Relaxed structures: amorphous Hf45Al29La26 oxide

A learned potential made each cell by melting and quenching, and DFT then relaxed it at 0 K.

A cell of the glass, with its volume free (Al11Hf16La9O62), relaxed in r2SCAN+rVV10:
98
Lattice="10.9411 0 0 0 10.9411 0 0 0 10.9411" pbc="T T T"
La 7.517 7.955 0
Hf 8.223 0.754 0.085
Hf 3.965 6.752 0.155
O 7.417 2.711 0.341
O 7.167 10.138 0.536
O 0.088 5.957 0.757
Hf 6.635 4.539 0.853
La 0.535 10.541 1.021
La 4.742 10.409 1.102
La 3.403 3.139 1.19
O 5.835 6.467 1.2
La 9.917 3.473 1.581
O 9.371 1.012 1.714
O 3.51 5.481 1.744
O 3.699 8.046 1.756
O 1.181 3.524 2.011
Al 10.474 7.082 1.983
O 8.786 7.57 2.059
O 0.718 8.351 2.115
O 5.506 3.658 2.23
O 2.679 10.146 2.466
O 7.764 4.732 2.595
O 0.92 1.037 3.044
O 3.993 1.415 3.008
Al 2.265 8.525 2.977
Hf 4.641 6.716 3.074
O 6.38 10.496 3.083
O 10.307 5.889 3.339
Al 2.527 0.565 3.496
Al 6.378 4.08 3.724
La 1.442 4.887 3.735
Hf 8.295 6.373 3.743
O 2.56 6.877 3.739
O 6.529 7.455 3.774
O 9.694 2.698 3.864
La 8.342 0.862 4.165
O 4.862 5.078 4.292
Al 0.217 1.904 4.405
O 4.199 8.436 4.407
Al 4.945 1.624 4.502
O 6.531 2.474 4.477
Hf 5.967 9.37 4.565
O 1.563 9.135 4.768
O 7.418 4.907 5.008
O 2.537 0.771 5.239
O 1.187 3.077 5.267
O 4.07 2.855 5.4
O 5.284 0.171 5.458
O 8.981 7.019 5.549
O 10.663 0.653 5.573
Hf 2.688 7.623 5.689
O 7.634 9.654 5.717
Al 4.276 4.592 5.934
O 1.177 6.287 5.964
Al 2.536 2.429 6.241
Hf 1.34 10.465 6.322
O 4.118 6.423 6.446
O 8.088 1.742 6.569
Hf 7.474 3.664 6.612
Hf 10.376 6.18 6.791
O 2.898 4.082 7.08
O 9.355 4.353 7.083
O 5.622 4.601 7.091
Hf 8.038 8.148 7.063
O 2.592 8.941 7.227
O 5.801 8.274 7.316
Al 5.705 6.38 7.531
La 6.381 0.099 7.564
O 2 1.302 7.592
O 10.026 7.973 7.633
O 7.495 6.391 7.926
O 0.053 10.361 7.874
La 10.091 1.564 8.025
O 4.864 2.338 8.406
O 7.371 3.609 8.664
Hf 4.073 8.534 8.673
O 8.192 9.327 8.69
O 4.387 10.466 8.688
O 10.738 5.745 8.77
Hf 3.79 4.321 8.867
O 4.693 6.384 9.012
Al 10.01 9.386 8.967
Hf 8.984 4.625 9.237
Hf 3.299 1.169 9.291
O 7.318 1.169 9.259
Al 6.143 2.498 9.755
O 2.676 2.993 9.838
O 9.928 3.074 9.943
O 9.846 0.039 10.043
O 2.575 8.011 9.994
O 2.568 5.502 10.119
Hf 0.882 6.745 10.117
O 10.601 8.399 10.31
O 5.229 4.098 10.384
O 5.149 8.481 10.444
O 4.9 1.449 10.794
O 8.203 5.521 10.816
O 2.395 0.336 10.858

A cell of the glass, with its volume free (Al10Hf17La10O64), relaxed in r2SCAN+rVV10:
101
Lattice="10.9822 0 0 0 10.9822 0 0 0 10.9822" pbc="T T T"
Al 8.982 0.932 0.013
O 6.194 8.519 0.043
La 10.837 3.7 0.108
Al 5.521 6.909 0.172
O 8.267 2.546 0.507
Hf 10.878 7.892 0.6
O 1.177 2.021 0.849
O 9.163 5.061 1.338
La 7.671 9.567 1.503
O 9.424 0.379 1.625
O 3.803 3.217 1.618
O 5.045 6.54 1.86
Al 8.487 3.534 2.006
La 2.684 6.379 2.036
O 9.376 8.145 2.084
O 1.309 4.326 2.301
O 2.668 0.418 2.402
O 6.882 4.01 2.355
O 0.838 7.771 2.431
O 6.017 0.1 2.5
Hf 2.133 2.421 2.547
O 3.412 8.47 2.851
O 9.759 2.958 3.007
La 5.55 2.334 3.217
O 6.56 8.553 3.296
La 6.92 6.137 3.41
Hf 9.785 0.95 3.635
Al 4.883 8.331 3.745
Hf 10.375 8.459 3.747
O 0.376 10.279 3.658
Hf 2.403 9.946 3.765
O 7.804 1.411 3.925
O 8.753 9.983 4.02
O 0.847 2.026 4.2
O 3.358 2.758 4.331
O 9.883 6.482 4.279
Hf 6.725 10.631 4.281
La 0.209 4.47 4.396
O 2.476 5.872 4.475
O 5.656 4.4 4.76
O 4.595 9.765 4.753
O 5.197 7.104 4.962
O 1.741 8.499 5.247
O 5.656 1.041 5.396
O 2.553 0.16 5.454
Hf 3.767 4.646 5.462
Al 2.098 1.924 5.553
O 9.696 0.647 5.727
O 9.943 8.609 5.82
O 7.604 6.666 5.958
Al 8.867 10.034 6.041
O 2.023 3.701 6.145
Al 2.116 6.971 6.063
O 7.117 9.562 6.074
O 9.306 4.481 6.314
Hf 9.578 6.593 6.293
O 0.603 6.018 6.466
Hf 4.44 10.905 6.473
La 6.991 4.438 6.676
O 3.545 6.202 6.827
Hf 6.036 7.783 6.763
La 0.803 10.066 6.9
O 0.935 1.665 7.118
O 3.509 1.61 7.198
O 4.461 3.908 7.396
La 9.721 2.143 7.683
O 4.601 9.052 7.693
O 9.474 10.264 7.768
O 5.9 6.111 7.887
O 1.782 7.678 7.957
O 5.693 0.416 8.108
Hf 2.103 3.13 8.087
O 9.94 7.267 8.232
O 6.979 2.893 8.45
Hf 5.005 2.215 8.541
Al 4.267 5.522 8.532
O 7.159 8.57 8.481
O 0.295 3.914 8.643
Hf 0.722 6.02 8.603
O 1.975 10.245 8.769
O 2.506 5.032 8.88
Hf 9.036 8.92 9.169
Hf 3.053 8.563 9.331
Hf 5.964 9.892 9.496
O 3.122 2.305 9.708
O 8.732 4.575 9.683
O 10.164 1.545 9.867
O 4.924 4.265 9.878
O 4.232 6.892 9.882
O 4.116 10.04 10.228
O 7.838 10.669 10.236
Hf 6.973 3.72 10.316
O 10.5 9.576 10.529
O 5.614 2.05 10.601
O 0.296 6.118 10.605
O 8.957 7.547 10.704
Al 4.161 3.035 10.949
Al 8.568 5.891 10.858
La 1.663 10.975 10.929
O 6.819 5.718 10.951
O 1.878 8.359 10.966

A cell of the glass, with its volume free (Al11Hf16La9O62), relaxed in r2SCAN+rVV10:
98
Lattice="10.8794 0 0 0 10.8794 0 0 0 10.8794" pbc="T T T"
La 2.328 1.742 0.07
O 10.813 4.718 0.061
Hf 3.9 8.167 0.356
Al 1.031 9.263 0.518
O 8.846 2.492 0.573
O 5.852 7.682 0.852
Hf 5.358 0.728 1.024
Al 7.143 3.334 0.964
O 3.313 6.307 1.026
Al 6.937 9.011 1.122
O 0.297 2.14 1.218
O 5.844 4.836 1.2
Al 9.433 8.335 1.154
Al 10.127 3.605 1.265
O 9.573 6.571 1.515
O 2.471 9.001 1.622
Hf 7.313 6.272 1.748
O 2.984 3.541 1.933
O 6.44 2.107 2.036
O 8.227 4.361 2.05
O 10.722 9.148 1.987
O 6.409 10.295 2.066
O 8.006 8.234 2.253
La 1.208 6.358 2.406
O 3.813 0.717 2.46
Hf 4.229 4.883 2.592
O 10.793 4.28 2.793
La 1.17 2.312 3.541
O 6.299 6.414 3.47
O 1.192 10.864 3.541
La 8.13 0.253 3.631
Hf 3.077 9.967 3.563
Al 0.246 9.421 3.701
O 2.85 5.805 3.807
Hf 8.977 4.01 3.911
O 5.179 3.828 3.972
Hf 4.633 1.879 4.147
O 1.557 8.33 4.088
O 4.334 8.464 4.056
O 9.741 2.152 4.162
O 6.125 0.462 4.457
Al 5.818 7.694 4.601
O 9.699 9.326 4.648
O 2.89 2.77 4.894
O 9.482 5.598 4.896
O 3.529 0.2 5.125
O 7.754 3.329 5.281
O 6.91 8.756 5.53
La 2.767 7.283 5.757
O 8.213 0.099 6.014
O 5.175 2.033 6.062
O 5.248 6.73 6.052
La 5.984 4.339 6.221
Hf 8.821 9.084 6.435
Hf 6.086 0.114 6.479
O 0.5 6.947 6.684
O 0.439 1.06 6.84
Hf 9.737 5.777 6.847
La 9.206 2.224 6.911
La 2.925 1.987 7.042
O 4.884 9.263 7.043
O 0.096 4.088 7.141
O 8.231 7.203 7.122
O 2.196 8.838 7.513
Hf 6.161 7.749 7.625
O 7.138 1.524 7.71
O 8.327 4.451 7.769
O 10.321 9.19 7.925
O 4.703 0.589 8.13
O 4.78 3.513 8.105
O 7.313 9.53 8.101
Hf 0.349 0.046 8.472
O 6.095 5.877 8.498
Hf 0.904 7.634 8.618
Hf 3.666 9.722 8.642
O 2.29 0.405 8.853
O 2.075 5.97 8.861
O 10.315 6.09 8.899
Hf 0.732 4.289 9.02
Hf 5.816 2.051 9.061
Al 7.462 5.013 9.182
O 9.309 0.545 9.261
O 2.493 3.424 9.343
O 4.596 7.909 9.259
O 0.152 2.301 9.41
Al 7.909 10.405 9.521
La 4.184 5.005 9.838
O 6.86 3.585 10.048
O 2.154 8.678 10.031
O 6.692 0.535 10.306
O 8.09 5.986 10.496
Al 9.851 6.21 10.629
Al 10.113 1.427 10.698
O 4.601 2.233 10.728
O 10.756 7.887 10.669
O 0.417 10.802 10.735
O 4.272 10.169 10.763
O 8.296 9.27 10.872

A cell of the glass, with its volume free (Al10Hf17La10O64), relaxed in r2SCAN+rVV10:
101
Lattice="10.9675 0 0 0 10.9675 0 0 0 10.9675" pbc="T T T"
O 10.048 2.317 0.141
O 1.084 9.091 0.135
O 8.689 8.262 0.243
O 3.821 2.786 0.316
O 4.597 5.26 0.347
O 9.582 10.752 0.271
O 6.12 10.583 0.553
O 7.937 5.367 0.677
La 6.312 3.685 0.834
Hf 6.66 8.615 0.786
O 2.883 0.157 0.865
O 4.673 8.006 1.144
Al 9.466 9.418 1.314
O 7.85 1.765 1.671
O 1.747 4.436 1.717
Al 9.58 2.013 1.797
Al 10.887 4.837 1.808
O 9.972 6.476 1.82
La 2.593 9.074 2.013
O 0.059 1.035 2.268
O 6.98 7.288 2.266
O 7.922 9.696 2.336
Hf 6.482 0.482 2.355
Al 8.102 5.888 2.426
La 3.042 1.842 2.53
O 9.747 3.636 2.472
O 10.711 9.127 2.521
O 5.508 2.311 2.635
O 4.686 10.659 2.936
O 6.774 4.746 3.029
O 1.874 6.996 3.469
O 4.139 4.65 3.563
La 5.199 6.86 3.569
O 0.152 5.286 3.659
Hf 10.697 7.337 3.743
O 2.115 10.913 3.692
Hf 2.155 4.886 3.839
Hf 0.079 10.762 3.918
O 8.789 6.436 4.038
Al 7.752 9.329 4.125
O 7.102 0.031 4.29
O 1.53 3.084 4.27
Hf 5.655 3.489 4.336
O 9.55 1.32 4.37
O 3.643 8.611 4.413
O 4.384 1.722 4.846
La 10.149 3.566 4.826
O 0.821 8.902 4.772
O 9.37 9.293 4.75
O 6.848 8.059 4.934
Hf 3.992 10.561 4.86
Al 8.021 1.209 5.204
O 7.388 2.86 5.185
Al 7.82 6.531 5.527
Hf 2.257 7.666 5.635
O 2.497 5.603 5.743
O 6.16 5.687 5.744
O 10.96 6.915 5.867
O 0.083 10.954 5.955
O 5.422 10.143 6.236
O 4.737 3.628 6.329
O 8.709 5.047 6.316
O 2.909 0.272 6.426
Hf 10.444 9.008 6.531
Al 3.786 1.991 6.555
O 4.003 7.439 6.725
O 7.742 0.894 6.895
O 8.612 7.596 6.922
Hf 4.172 5.453 7.031
O 2.17 2.423 7.2
Al 6.126 0.347 7.302
O 1.43 8.555 7.3
Hf 1.148 0.568 7.502
Hf 10.028 6.089 7.538
La 7.073 3.872 7.556
La 6.109 8.234 7.554
O 0.128 4.373 7.717
O 4.971 1.534 7.858
Al 1.681 3.718 8.202
O 10.345 10.028 8.228
O 10.721 1.722 8.518
O 5.443 5.909 8.528
O 3.041 4.745 8.553
O 6.448 10.336 8.717
O 8.861 5.264 9.037
O 10.748 7.178 9.115
O 2.014 10.672 9.076
La 8.641 0.353 9.237
O 8.117 2.739 9.229
Hf 1.657 8.34 9.406
O 3.742 8.679 9.385
Hf 10.077 3.454 9.557
La 4.274 0.041 9.896
O 1.379 3.224 9.865
O 6.365 7.826 9.991
O 2.458 6.62 10.349
Hf 4.521 6.951 10.254
Hf 9.401 6.434 10.671
La 0.763 0.617 10.881
Hf 2.734 4.414 10.877
O 10.704 4.917 10.966

A cell of the glass, with its volume free (Al11Hf16La9O62), relaxed in r2SCAN+rVV10:
98
Lattice="10.9072 0 0 0 10.9072 0 0 0 10.9072" pbc="T T T"
O 2.382 4.764 0.042
O 8.368 4.259 0.081
O 1.869 1.261 0.211
O 6.188 0.903 0.398
La 10.588 5.279 0.386
O 3.775 2.793 0.455
O 4.53 6.357 0.571
Al 4.135 8.047 0.618
O 5.806 8.691 0.58
La 10.443 1.631 0.937
O 6.062 3.973 1.04
Hf 10.108 8.793 1.204
Hf 5.185 10.473 1.344
O 8.191 1.979 1.447
O 0.445 7.185 1.363
Hf 4.081 4.634 1.469
O 0.707 10.215 1.46
Al 2.827 1.894 1.733
O 7.711 6.055 2.107
O 10.069 3.752 2.206
Hf 8.027 4.013 2.159
O 3.7 8.746 2.192
O 8.781 10.164 2.227
O 3.765 0.619 2.505
O 1.28 1.748 2.726
O 2.553 6.01 2.748
Al 7.758 0.876 2.765
O 3.343 3.301 2.845
Al 0.964 7.059 3.058
O 10.633 8.546 3.202
O 6.269 10.891 3.237
O 5.142 5.558 3.355
O 7.123 2.632 3.514
La 1.86 10.398 3.592
Hf 3.882 7.287 3.693
Hf 6.95 6.404 3.94
O 5.918 8.079 3.911
La 1.261 3.744 4.023
O 0.172 5.85 4.05
O 8.899 0.95 4.139
O 1.911 8.016 4.213
Hf 9.29 9.628 4.243
O 8.354 4.743 4.299
La 4.903 2.468 4.358
O 8.68 7.46 4.543
Al 9.599 5.962 4.886
O 3.926 9.245 4.907
Hf 5.813 9.845 4.99
Hf 8.529 2.702 5.124
O 10.823 10.319 5.266
O 3.004 3.088 5.587
O 10.363 3.311 5.56
O 7.804 9.765 5.624
O 3.596 6.739 5.708
O 5.454 0.712 6.101
O 6.526 3.156 6.145
O 6.654 6.22 6.094
Hf 2.336 8.406 6.181
O 2.282 10.437 6.269
O 9.581 5.788 6.629
O 8.415 1.824 6.942
O 5.899 8.925 6.948
Hf 5.065 7.074 7.117
Al 6.649 1.539 7.202
Al 3.23 3.494 7.25
Al 8.016 6.222 7.223
Hf 0.494 10.582 7.247
O 0.647 8.416 7.38
Al 7.647 9.426 7.382
O 4.533 4.695 7.516
Al 6.176 4.078 7.658
O 3.468 8.265 7.806
O 9.423 9.97 7.938
O 10.689 1.375 7.956
La 10.385 3.778 7.961
O 8.162 7.783 8.035
O 7.131 0.062 8.161
O 1.863 4.176 8.154
La 4.129 10.694 8.216
Al 8.957 0.784 8.331
O 7.538 4.968 8.335
O 3.399 2.117 8.373
O 6.227 2.577 8.659
O 1.863 10.589 8.791
Hf 10.093 7.989 8.89
O 5.295 6.729 8.994
O 0.117 6.242 9.152
La 2.69 6.317 9.271
O 8.762 1.65 9.827
Hf 2.306 2.903 9.949
O 0.294 3.209 10.214
O 10.852 9.312 10.195
Hf 7.09 2.5 10.58
O 2.629 8.152 10.607
La 6.883 6.443 10.708
O 9.092 7.548 10.737
Hf 1.881 10.065 10.678
O 3.9 10.4 10.662

A cell of the glass, with its volume free (Al10Hf16La10O62), relaxed in r2SCAN+rVV10:
98
Lattice="10.9119 0 0 0 10.9119 0 0 0 10.9119" pbc="T T T"
O 6.956 8.418 0.18
O 1.939 1.37 0.422
O 2.428 4.203 0.376
O 7.274 5.625 0.4
O 6.423 3.074 0.533
O 4.768 7.376 0.607
Hf 3.192 6.021 0.739
Al 8.24 2.33 0.848
O 9.761 7.831 0.809
Hf 8.51 9.767 0.82
O 1.456 9.521 1.036
La 4.014 2.518 1.125
O 7.671 0.688 1.238
Hf 9.185 5.919 1.193
O 10.177 2.096 1.355
O 5.088 9.953 1.438
Hf 0.426 0.329 1.453
O 4.662 4.848 1.521
Al 5.939 8.316 1.677
O 8.432 3.766 1.936
Hf 6.541 4.637 2.15
O 2.238 7.052 2.126
O 10.623 5.085 2.344
O 9.787 10.292 2.356
O 7.349 9.164 2.489
La 3.139 9.18 2.613
O 7.842 6.323 2.712
O 5.947 2.802 2.946
O 5.349 7.656 3.244
O 3.578 2.062 3.344
Hf 9.871 3.156 3.334
O 1.288 0.026 3.392
La 6.778 0.57 3.506
La 0.582 6.788 3.753
O 0.913 2.802 3.908
O 8.92 1.513 3.977
O 3.247 5.009 4.042
Hf 7.756 7.877 4.046
O 5.96 5.075 4.114
O 9.686 8.124 4.051
Hf 4.717 3.433 4.469
Hf 2.396 1.132 4.684
Al 1.925 4.05 4.683
O 2.796 7.65 4.694
La 9.993 10.373 4.723
O 3.773 10.523 4.736
Hf 4.588 6.573 4.771
O 9.139 4.291 4.854
O 7.647 9.758 5.046
O 5.785 2.064 5.444
O 0.823 5.151 5.458
O 2.924 2.984 5.661
O 7.491 6.936 5.795
O 5.182 8.149 5.932
Al 10.326 4.374 6.164
O 0.581 8.209 6.185
Al 4.338 9.664 6.167
O 4.837 4.964 6.266
Al 2.234 7.763 6.344
La 7.305 4.822 6.483
O 1.79 0.885 6.619
O 10.578 2.733 6.622
Al 5.665 1.486 7.057
O 3.057 9.081 7.232
O 9.537 9.899 7.157
O 5.318 10.695 7.198
La 7.238 8.8 7.323
Al 1.158 2.389 7.38
O 9.51 5.176 7.449
O 2.873 6.501 7.39
Al 10.828 8.833 7.665
O 7.222 1.913 7.769
Hf 3.855 4.56 7.981
O 4.631 2.561 8.057
O 2.08 3.655 8.241
La 9.263 0.859 8.596
O 7.676 6.71 8.658
O 6.022 4.577 8.842
O 10.229 7.682 8.85
O 1.084 9.468 8.848
O 0.554 1.656 8.919
Al 9.354 6.172 8.852
O 5.437 8.223 8.92
La 2.655 0.48 9.02
Hf 3.389 7.873 8.959
Hf 6.393 2.685 9.496
O 4.097 5.924 9.564
O 7.518 10.344 9.565
O 8.462 2.533 10.022
Hf 6.141 6.501 9.963
O 3.637 9.634 9.954
O 5.112 1.079 10.137
O 9.899 5.32 10.297
O 1.983 7.22 10.306
Hf 5.611 10.008 10.315
La 0.505 3.399 10.521
Hf 0.431 8.517 10.547
O 10.202 10.404 10.705
